Relaxed structures from a DFT study of an adlayer of Me-amd on Al/Sc-terminated Al3Sc(111)

They can include metastable forms and reference structures, such as a clean host or a free molecule. Learned potentials proposed many of the starting structures, and made any amorphous part.

A slab (84 Al, 36 C, 81 H, 18 N and 28 Sc atoms), relaxed in rev-vdW-DF2 with the first 56 atoms held:
247
Lattice="15.3199 0 0 -7.66 13.2674 0 0 0 27.5" pbc="T T F"
Sc 0 0 6
Al 7.66 0 6
Al 2.736 0.948 6
Al 10.396 0.948 6
Sc 5.471 1.895 6
Al 13.131 1.895 6
Al 0.547 2.843 6
Al 8.207 2.843 6
Al 3.283 3.791 6
Sc 10.943 3.791 6
Al -1.641 4.738 6
Al 6.019 4.738 6
Sc 1.094 5.686 6
Al 8.754 5.686 6
Al -3.83 6.634 6
Al 3.83 6.634 6
Al -1.094 7.581 6
Sc 6.566 7.581 6
Al 1.641 8.529 6
Al 9.301 8.529 6
Sc -3.283 9.477 6
Al 4.377 9.477 6
Al -0.547 10.424 6
Al 7.113 10.424 6
Al -5.471 11.372 6
Sc 2.189 11.372 6
Al -2.736 12.32 6
Al 4.924 12.32 6
Al 6.019 0.316 8.364
Al 13.678 0.316 8.364
Al 1.094 1.264 8.364
Sc 8.754 1.264 8.364
Al 3.83 2.211 8.364
Al 11.49 2.211 8.364
Sc -1.094 3.159 8.364
Al 6.566 3.159 8.364
Al 1.641 4.107 8.364
Al 9.301 4.107 8.364
Sc 4.377 5.054 8.364
Al 12.037 5.054 8.364
Al -0.547 6.002 8.364
Al 7.113 6.002 8.364
Al 2.189 6.95 8.364
Sc 9.848 6.95 8.364
Al -2.736 7.897 8.364
Al 4.924 7.897 8.364
Sc 0 8.845 8.364
Al 7.66 8.845 8.364
Al -4.924 9.793 8.364
Al 2.736 9.793 8.364
Al -2.189 10.74 8.364
Sc 5.471 10.74 8.364
Al 0.547 11.688 8.364
Al 8.207 11.688 8.364
Sc -4.377 12.636 8.364
Al 3.283 12.636 8.364
Al -0.525 1.557 10.653
Al 9.861 2.529 10.737
Sc 7.617 4.409 10.74
Al 2.718 5.342 10.719
Al 10.35 5.374 10.715
Al 5.457 6.317 10.695
Al 0.556 7.219 10.723
Al 8.177 7.3 10.667
Al -4.388 8.241 10.678
Al 6.019 9.204 10.673
Al -3.82 11.03 10.7
Al 3.778 11.104 10.657
Sc -1.073 11.975 10.723
Al 6.548 11.955 10.725
Al -5.972 12.928 10.698
Al 1.645 12.968 10.738
Al 4.387 0.633 10.804
Al 7.102 1.569 10.785
Al 12.61 3.477 10.776
Al 0.016 4.406 10.773
Sc 3.264 8.209 10.793
Al -1.577 9.132 10.805
Al 1.094 10.096 10.767
Sc 12.033 0.61 10.858
Al 4.914 3.481 10.861
Sc -2.197 6.309 10.859
Sc 2.194 2.51 10.982
Sc 8.764 10.11 11.122
Al 4.422 9.766 12.826
Al 13.34 1.915 12.927
Al 8.611 5.878 12.902
Al 3.919 6.5 12.938
Al 11.249 6.738 12.918
Al -2.837 12.25 12.923
Sc -7.601 13.25 12.929
Al 7.797 0.024 13.017
Al 8.306 2.782 12.997
Sc 6.51 7.766 13.023
Sc -3.304 9.437 13.064
Sc 10.982 3.854 13.166
Sc 1.079 5.625 13.232
Al -0.965 7.625 13.175
Al 1.622 8.553 13.241
Al -0.489 10.467 13.218
Sc 2.224 11.426 13.175
Al 2.76 0.812 13.332
Al -1.618 4.712 13.284
Sc 5.523 1.859 13.392
Al 0.564 2.811 13.425
Al 3.388 3.886 13.351
Al 6.981 10.582 13.428
Al 10.421 1.01 13.467
Al 6.09 4.864 13.462
Al 9.271 8.44 13.576
Al 4.973 12.509 13.618
Al -5.618 11.41 13.852
N 12.626 4.104 15.004
N -1.704 8.167 14.977
H -4.12 9.108 15.043
H 4.532 9.309 14.994
H -3.096 10.625 15.021
N 3.788 1.307 15.149
N 10.522 4.898 15.065
H -3.254 6.815 15.085
H 3.896 7.388 15.078
N 2.198 8.613 15.135
N 6.621 9.134 15.11
H 13.846 2.421 15.249
H 2.373 6.533 15.235
N -0.811 10.274 15.181
H 6.196 0.435 15.311
H 0.589 0.657 15.324
N 3.639 3.601 15.334
H 8.866 6.136 15.336
H -3.523 12.538 15.303
N 10.845 1.379 15.421
N 6.494 2.476 15.351
N 0.843 2.747 15.383
N 6.402 4.753 15.445
N 2.128 10.888 15.431
H 9.058 2.429 15.505
H 8.602 4.415 15.541
H 6.534 6.812 15.523
H -0.131 12.189 15.507
N 4.947 13.129 15.545
N 0.758 5.057 15.563
H 4.131 5.572 15.595
C 2.893 7.438 15.559
N 8.786 8.441 15.593
C -3.889 10.069 15.579
C 11.606 4.634 15.741
C 9.312 5.218 15.744
H -1.741 6.191 15.747
C -2.364 7.086 15.675
N -5.085 10.843 15.705
C -1.194 9.147 15.755
C 5.319 9.298 15.759
H 6.551 11.811 15.842
H 7.782 0.885 15.891
C 6.726 1.181 15.926
C 3.699 2.422 15.911
C 13.371 3.197 15.86
H 2.011 12.901 15.854
C 3.855 0.101 15.955
H 0.364 7.073 15.956
C 7.611 8.879 16.011
C 2.238 9.68 15.951
C -0.731 11.438 16.026
C 11.781 0.727 16.134
C 0.66 1.478 16.058
C 6.601 3.583 16.069
C 0.819 3.85 16.138
C 9.829 2.07 16.202
C 3.758 4.75 16.202
C 6.505 5.967 16.222
H 10.527 7.463 16.168
H -1.741 11.839 16.209
H 5.212 10.24 16.308
H -1.183 3.728 16.42
H 5.112 8.466 16.447
C 2.183 11.969 16.39
C 5.892 12.467 16.422
H -4.785 13.148 16.39
C 0.511 6.138 16.508
H -3.451 9.735 16.523
H 12.711 2.713 16.576
H 2.802 5.038 16.648
H 3.068 7.369 16.643
C 9.7 7.999 16.637
H 1.49 1.195 16.719
H -0.257 1.469 16.668
H 10.21 2.946 16.738
H -2.715 7.379 16.673
H 4.59 0.161 16.768
H 9.432 5.325 16.831
H 7.408 6.017 16.849
H 5.647 6.132 16.902
H 3.171 11.997 16.866
H 6.554 13.171 16.935
H 6.364 1.056 16.963
H 9.354 1.411 16.951
H 4.476 4.588 17.012
C -5.452 11.214 16.967
H -0.28 11.249 17.009
H -0.382 5.951 17.131
C 11.746 4.87 17.24
H 1.341 6.303 17.223
H 10.108 8.831 17.227
N -6.649 11.673 17.2
H 1.442 11.91 17.204
H 5.385 11.877 17.212
H 9.209 7.314 17.346
C -1.079 8.982 17.26
C 3.733 2.303 17.425
C 2.409 9.485 17.45
C 6.974 3.573 17.537
H -2.519 4.976 17.518
H 11.222 5.788 17.536
C 7.319 8.991 17.493
C 11.883 0.918 17.641
H -1.035 7.932 17.556
H -0.165 9.465 17.619
C 0.795 3.736 17.659
H 7.959 4.041 17.692
H 6.645 9.829 17.696
H -3.383 11.217 17.739
H 3.131 1.459 17.779
H 4.76 2.119 17.774
H 2.077 8.493 17.776
H -1.918 9.447 17.804
H 3.461 9.611 17.759
H 7.028 2.559 17.949
H 3.372 3.205 17.921
H 11.332 4.053 17.851
H 6.833 8.071 17.863
H 12.928 1.056 17.953
H 11.307 1.775 18
H 1.019 2.725 18.007
H 1.835 10.23 18.014
H -0.191 4.01 18.07
H 6.254 4.153 18.134
H 1.515 4.426 18.122
H 8.228 9.153 18.078
C -4.416 11.171 18.099
H 11.514 0.029 18.178
C 8.346 12.066 18.555
H 7.261 12.232 18.641
H -4.518 10.274 18.735
H -4.568 12.037 18.759
H -6.488 13.017 18.867
H 8.611 11.312 19.324

A slab (84 Al, 36 C, 81 H, 18 N and 28 Sc atoms), relaxed in rev-vdW-DF2 with the first 56 atoms held:
247
Lattice="15.3199 0 0 -7.66 13.2674 0 0 0 27.5" pbc="T T F"
Sc 0 0 6
Al 7.66 0 6
Al 2.736 0.948 6
Al 10.396 0.948 6
Sc 5.471 1.895 6
Al 13.131 1.895 6
Al 0.547 2.843 6
Al 8.207 2.843 6
Al 3.283 3.791 6
Sc 10.943 3.791 6
Al -1.641 4.738 6
Al 6.019 4.738 6
Sc 1.094 5.686 6
Al 8.754 5.686 6
Al -3.83 6.634 6
Al 3.83 6.634 6
Al -1.094 7.581 6
Sc 6.566 7.581 6
Al 1.641 8.529 6
Al 9.301 8.529 6
Sc -3.283 9.477 6
Al 4.377 9.477 6
Al -0.547 10.424 6
Al 7.113 10.424 6
Al -5.471 11.372 6
Sc 2.189 11.372 6
Al -2.736 12.32 6
Al 4.924 12.32 6
Al 6.019 0.316 8.364
Al 13.678 0.316 8.364
Al 1.094 1.264 8.364
Sc 8.754 1.264 8.364
Al 3.83 2.211 8.364
Al 11.49 2.211 8.364
Sc -1.094 3.159 8.364
Al 6.566 3.159 8.364
Al 1.641 4.107 8.364
Al 9.301 4.107 8.364
Sc 4.377 5.054 8.364
Al 12.037 5.054 8.364
Al -0.547 6.002 8.364
Al 7.113 6.002 8.364
Al 2.189 6.95 8.364
Sc 9.848 6.95 8.364
Al -2.736 7.897 8.364
Al 4.924 7.897 8.364
Sc 0 8.845 8.364
Al 7.66 8.845 8.364
Al -4.924 9.793 8.364
Al 2.736 9.793 8.364
Al -2.189 10.74 8.364
Sc 5.471 10.74 8.364
Al 0.547 11.688 8.364
Al 8.207 11.688 8.364
Sc -4.377 12.636 8.364
Al 3.283 12.636 8.364
Al 4.351 0.646 10.678
Sc 12.005 0.646 10.732
Al -0.531 1.588 10.748
Al 7.105 1.566 10.674
Al 4.861 3.531 10.708
Al 8.213 7.217 10.682
Al -4.328 8.186 10.692
Al -1.671 9.15 10.701
Al 6.024 9.134 10.709
Al 1.092 10.069 10.688
Sc 8.786 10.092 10.68
Al 3.853 11.047 10.686
Al 6.549 12.002 10.689
Al -6.036 12.985 10.711
Al 1.609 12.964 10.687
Al 9.831 2.508 10.81
Al 12.557 3.486 10.796
Al 0.005 4.396 10.795
Sc 7.611 4.397 10.806
Al 2.727 5.372 10.779
Al 10.413 5.369 10.756
Al 5.441 6.332 10.772
Al 0.558 7.263 10.764
Al -3.829 11.112 10.782
Sc -1.084 12.021 10.835
Sc 3.297 8.233 11.013
Sc -2.147 6.328 11.071
Sc 2.204 2.526 11.178
Al 9.366 8.355 12.83
Al 7.084 10.414 12.849
Sc 5.44 1.927 12.91
Al -0.497 10.216 12.918
Sc 2.149 11.324 12.929
Al 13.265 1.872 13.003
Al 8.847 5.742 12.988
Al -5.505 11.411 13.007
Al 4.805 12.291 12.973
Al 8.197 2.745 13.064
Al 5.767 4.785 13.116
Sc -3.332 9.527 13.094
Al -2.772 12.386 13.134
Al 10.259 0.794 13.212
Sc 1.027 5.633 13.216
Sc 6.585 7.604 13.205
Sc 7.654 13.172 13.159
Sc 10.854 3.671 13.292
Al -1.638 4.591 13.308
Al 1.552 8.415 13.38
Al 7.673 0.076 13.623
Al 3.768 6.697 13.601
Al 11.442 6.683 13.59
Al 2.816 0.72 13.699
Al 0.557 2.758 13.669
Al 4.608 9.713 13.653
Al -1.134 7.662 13.752
Al 3.249 3.68 13.866
H 6.498 2.609 14.686
N -5.017 10.414 14.693
N -2.812 11.084 14.801
H 5.161 1.399 14.939
H 8.27 9.929 14.857
N 8.931 3.251 14.988
N 10.562 1.612 15.07
H 7.413 4.688 15.124
H -0.839 11.67 15.09
H 6.217 12.1 15.083
H 12.216 0.359 15.223
N -1.814 4.636 15.244
N 2.191 9.011 15.18
H 2.305 11.131 15.173
C 6.14 1.773 15.339
H 11.427 4.547 15.322
H 0.662 10.431 15.27
N -7.168 12.818 15.297
H 12.307 2.976 15.415
N 0.298 5.424 15.384
H 8.036 6.722 15.357
N 6.553 8.145 15.423
C 9.202 9.793 15.417
C -3.887 10.548 15.41
N 7.133 0.749 15.511
H 14.18 1.634 15.536
N 3.711 7.322 15.517
H 9.372 8.715 15.531
N 2.68 0.148 15.635
H 2.329 5.604 15.605
N -3.736 6.89 15.627
N 5.068 9.89 15.63
C 1.695 10.291 15.598
C -1.625 11.147 15.641
N 0.716 2.542 15.66
C 9.742 2.453 15.713
C 12.322 4.024 15.738
H 9.712 6.062 15.656
H 4.063 11.677 15.74
N 2.949 3.212 15.839
C 8.048 4.095 15.798
N -1.592 7.777 15.777
C 11.502 0.855 15.894
H -1.275 10.141 15.861
C 6.964 12.261 15.878
H -2.925 13.255 15.902
C -0.788 5.013 16.013
H 5.08 5.835 15.951
C 2.951 8.284 16.022
H 0.327 8.498 16.041
C 7.439 7.242 16.116
C -6.133 12.957 16.122
H 4.86 3.943 16.225
C 1.43 5.731 16.212
C 5.978 9.081 16.177
H 1.37 12.581 16.179
C -0.48 2.04 16.316
H 5.894 2.212 16.304
H 7.144 11.28 16.337
C 1.803 2.784 16.397
H 7.396 3.496 16.449
H 8.603 4.784 16.444
C 10.439 6.434 16.382
C -2.706 7.327 16.361
H 9.061 10.246 16.406
C 4.491 10.95 16.435
C 3.839 0.113 16.506
H 10.986 0.089 16.49
C 4.415 6.521 16.487
H 12.081 1.488 16.585
H 1.403 6.762 16.564
H -1.799 11.703 16.574
H 6.496 12.915 16.636
H 6.908 6.472 16.707
C -0.531 8.233 16.661
H 1.741 10.46 16.677
C 7.356 0.45 16.831
C 4.02 3.515 16.781
H 12.183 4.053 16.83
H 8.13 7.749 16.804
C -3.857 10.056 16.829
H -1.045 2.806 16.854
H -4.362 9.091 16.885
H -0.274 1.238 17.029
H 9.963 7.231 16.98
H 3.974 1.024 17.097
H 1.53 5.076 17.089
H 10.674 5.617 17.087
H 3.723 5.939 17.104
H 3.689 10.608 17.103
H 5.212 11.478 17.069
C 0.809 12.757 17.102
C 9.739 2.579 17.218
H 5.015 7.123 17.18
H -2.845 9.95 17.222
H -3.831 12.545 17.215
H 4.399 2.641 17.331
H -0.805 9.111 17.278
H -0.191 7.463 17.364
H 10.005 3.602 17.524
C -0.822 4.924 17.526
C 2.858 8.439 17.531
H -4.406 10.736 17.497
H 0.412 11.806 17.49
H 8.726 2.39 17.603
H 3.711 4.24 17.55
C 6.369 9.218 17.643
C -6.296 12.616 17.598
H 10.431 1.887 17.704
H 7.405 9.587 17.737
N 6.652 0.978 17.804
H 2.06 9.122 17.841
H -6.36 11.531 17.776
C 1.782 2.596 17.904
H -0.062 4.227 17.893
H -1.786 4.583 17.915
C -2.851 7.295 17.876
H 1.488 13.148 17.875
H -0.596 5.887 17.998
H 2.637 7.461 17.985
H 3.798 8.778 17.986
H -7.237 13.027 17.989
H 2.582 1.916 18.226
H -2.971 6.261 18.226
H -3.751 7.825 18.21
H 6.345 8.248 18.159
H 5.723 9.908 18.192
H -5.483 13.008 18.214
H 0.832 2.206 18.276
H 1.979 3.549 18.42
H -1.997 7.731 18.4
C 6.974 0.604 19.164
H -0.745 12.778 19.348
H 7.991 0.92 19.486
H 6.261 1.087 19.849

A slab (84 Al and 28 Sc atoms), relaxed in rev-vdW-DF2 with the first 56 atoms held:
112
Lattice="15.3199 0 0 -7.66 13.2674 0 0 0 27.5" pbc="T T F"
Sc 0 0 6
Al 7.66 0 6
Al 2.736 0.948 6
Al 10.396 0.948 6
Sc 5.471 1.895 6
Al 13.131 1.895 6
Al 0.547 2.843 6
Al 8.207 2.843 6
Al 3.283 3.791 6
Sc 10.943 3.791 6
Al -1.641 4.738 6
Al 6.019 4.738 6
Sc 1.094 5.686 6
Al 8.754 5.686 6
Al -3.83 6.634 6
Al 3.83 6.634 6
Al -1.094 7.581 6
Sc 6.566 7.581 6
Al 1.641 8.529 6
Al 9.301 8.529 6
Sc -3.283 9.477 6
Al 4.377 9.477 6
Al -0.547 10.424 6
Al 7.113 10.424 6
Al -5.471 11.372 6
Sc 2.189 11.372 6
Al -2.736 12.32 6
Al 4.924 12.32 6
Al 6.019 0.316 8.364
Al 13.678 0.316 8.364
Al 1.094 1.264 8.364
Sc 8.754 1.264 8.364
Al 3.83 2.211 8.364
Al 11.49 2.211 8.364
Sc -1.094 3.159 8.364
Al 6.566 3.159 8.364
Al 1.641 4.107 8.364
Al 9.301 4.107 8.364
Sc 4.377 5.054 8.364
Al 12.037 5.054 8.364
Al -0.547 6.002 8.364
Al 7.113 6.002 8.364
Al 2.189 6.95 8.364
Sc 9.848 6.95 8.364
Al -2.736 7.897 8.364
Al 4.924 7.897 8.364
Sc 0 8.845 8.364
Al 7.66 8.845 8.364
Al -4.924 9.793 8.364
Al 2.736 9.793 8.364
Al -2.189 10.74 8.364
Sc 5.471 10.74 8.364
Al 0.547 11.688 8.364
Al 8.207 11.688 8.364
Sc -4.377 12.636 8.364
Al 3.283 12.636 8.364
Sc 12.039 0.634 10.726
Sc 2.19 2.529 10.726
Sc 7.662 4.425 10.726
Sc -2.187 6.32 10.726
Sc 3.285 8.216 10.726
Sc 8.756 10.111 10.726
Sc -1.092 12.006 10.726
Al 4.359 0.611 10.78
Al -0.555 1.608 10.777
Al 7.148 1.576 10.781
Al 9.83 2.507 10.781
Al 4.917 3.504 10.777
Al 12.619 3.471 10.781
Al -0.018 4.402 10.781
Al 2.771 5.367 10.781
Al 10.388 5.399 10.777
Al 5.453 6.297 10.78
Al 0.54 7.294 10.777
Al 8.242 7.262 10.781
Al -4.396 8.192 10.781
Al -1.606 9.157 10.781
Al 6.011 9.19 10.777
Al 1.076 10.088 10.781
Al -3.838 11.085 10.777
Al 3.865 11.053 10.781
Al 6.547 11.983 10.78
Al -5.984 12.948 10.781
Al 1.634 12.981 10.777
Sc 0.002 0.003 13.069
Sc 5.474 1.898 13.069
Sc 10.945 3.794 13.069
Sc 1.097 5.689 13.069
Sc 6.568 7.584 13.069
Sc -3.281 9.48 13.069
Sc 2.191 11.375 13.069
Al 7.676 0.023 13.257
Al 2.744 0.93 13.255
Al 10.378 0.956 13.255
Al 13.148 1.918 13.257
Al 8.215 2.825 13.255
Al 0.529 2.851 13.255
Al 3.299 3.813 13.256
Al -1.633 4.721 13.255
Al 6 4.746 13.255
Al 8.771 5.709 13.257
Al 3.838 6.616 13.255
Al 11.472 6.642 13.255
Al -1.078 7.604 13.257
Al 1.623 8.537 13.255
Al 9.309 8.511 13.255
Al 4.393 9.5 13.257
Al -0.539 10.407 13.255
Al 7.095 10.432 13.255
Al -5.455 11.395 13.257
Al -2.754 12.328 13.255
Al 4.932 12.302 13.255
